Crystal record: BaBiCuTe2Se (Cmc21)

BaBiCuTe2Se was modelled from BaScCuTe3 (Cmcm; itself a constructed crystal) by replacing 33.3% of the Te by Se in an ordered pattern, then replacing Sc by Bi.

Method
VASP relaxed the cell in r2SCAN, with PBE PAW potentials (Cu, Se, Te, Ba_sv_GW, Bi_d), a 520 eV cutoff, Gaussian smearing of 0.02 eV. That geometry also served for the hybrid HSE06 (VASP). A copy was also relaxed with PBEsol (GPAW) and the machine-learned potential PET-OMat-S.

Computing times, on virtual CPUs of a shared Intel Xeon server
Method | k-points | One run
r2SCAN (VASP) | 6×6×3 | not given
r2SCAN (GPAW) | 6×6×3 | 22 min on 8 CPUs
PBEsol (GPAW) | 6×6×3 | 2.2 min on 6 CPUs
MS1 (VASP) | 6×6×3 | not given
Hartree-Fock (VASP) | 4×4×1 | not given
HSE06 (VASP) | 4×4×1 | not given
PET-OMat-S | n/a | under 1 s on 1 CPU
One run is the wall time to compute the 12-atom cell from scratch, at fixed geometry with those k-points, plus any analysis of its bands, orbitals and charges, which differs between methods.

Spin-orbit coupling is left out of the properties listed below, though the crystal holds Bi and Te.

Structure
Orthorhombic, Cmc21 (No. 36), with a = 4.421 Å, b = 14.419 Å, c = 11.630 Å
Bi 4a (0, 0.0002, 0.9957)
Cu 4a (0, 0.4646, 0.2495)
Te 4a (0, 0.0722, 0.2455), 4a (0, 0.3560, 0.0598)
Se 4a (0, 0.3717, 0.4282)
Ba 4a (0, 0.2394, 0.7712)

Bi has 2 Se at 2.99 and 4 Te at 3.09 to 3.12 Å.

Properties
Property | r2SCAN | HSE06 | PBEsol | PET-OMat-S
Band gap (eV) | 0.86 | 1.38 | 0.71 | n/a
Formation energy (eV/atom) | −0.882 | n/a | −0.737 | −0.740
Volume per atom (Å³) | 30.89 | n/a | 29.48 | 31.25
Bulk modulus (GPa) | n/a | n/a | n/a | 34
Harmonic-mean electron mass (m_e) | 0.197 | n/a | 0.183 | n/a
Harmonic-mean hole mass (m_e) | 0.68 | n/a | 0.55 | n/a

In r2SCAN the gap is nearly direct; the valence edge is mainly Cu d and Te p. Hartree-Fock typically makes a semiconductor's gap 5.9 eV too wide. Hartree-Fock in the program VASP disagrees on the band gap, giving 6.46 eV.

Stability
At 0 K, PET-OMat-S finds no imaginary vibration in a supercell of 48 atoms.